Relaxed crystal structures

LiScGe2O6 (Pmn21), relaxed in r2SCAN:
{"group": "Pmn2_1", "cell": {"a": 7.196, "b": 5.202, "c": 4.956}, "sites": [["Sc", "2a", 0, 0.8286, 0.979], ["Li", "2a", 0, 0.2714, 0.5037], ["Ge", "4b", 0.2491, 0.2629, -0.0008], ["O", "2a", 0, 0.2117, 0.1133], ["O", "2a", 0, 0.7109, 0.379], ["O", "4b", 0.1923, 0.0492, 0.6986], ["O", "4b", 0.3098, 0.4365, 0.3183]]}

LiScGe2O6 (R3), relaxed in r2SCAN:
{"group": "R3", "cell": {"a": 5.046, "c": 13.005}, "sites": [["Li", "3a", 0, 0, 0.28], ["Sc", "3a", 0, 0, 0.7781], ["Ge", "3a", 0, 0, -0.0038], ["Ge", "3a", 0, 0, 0.4986], ["O", "9b", 0.0613, 0.3439, 0.0693], ["O", "9b", 0.6511, 0.9361, 0.5675]]}

LiSc2SbO6 (P21/c), relaxed in r2SCAN:
{"group": "P2_1/n", "cell": {"a": 5.069, "b": 5.3, "c": 8.236, "beta": 87.13}, "sites": [["Sc", "4e", 0.9574, 0.0593, 0.2402], ["Li", "2c", 0, 0.5, 0], ["Sb", "2b", 0.5, 0, 0], ["O", "4e", 0.1719, 0.3987, 0.2881], ["O", "4e", 0.6867, 0.2855, 0.1048], ["O", "4e", 0.7018, 0.2982, 0.433]]}

LiScAl2O5 (Cmcm), relaxed in r2SCAN:
{"group": "Cmcm", "cell": {"a": 2.811, "b": 9.412, "c": 11.785}, "sites": [["Li", "4a", 0, 0, 0], ["Al", "8f", 0, 0.2716, 0.1034], ["Sc", "4c", 0, 0.5207, 0.25], ["O", "4c", 0, 0.1837, 0.25], ["O", "8f", 0, 0.3447, 0.5534], ["O", "8f", 0, 0.0949, 0.6428]]}

LiScGe2O6 (Pmc21), relaxed in r2SCAN:
{"group": "Pmc2_1", "cell": {"a": 7.257, "b": 4.993, "c": 5.123}, "sites": [["Sc", "2a", 0, 0.7305, 0.07], ["Li", "2b", 0.5, 0.7336, 0.9842], ["Ge", "4c", 0.266, 0.7598, 0.5058], ["O", "2a", 0, 0.8635, 0.4632], ["O", "2b", 0.5, 0.6434, 0.5603], ["O", "4c", 0.183, 0.4496, 0.2927], ["O", "4c", 0.2921, 0.0853, 0.6735]]}
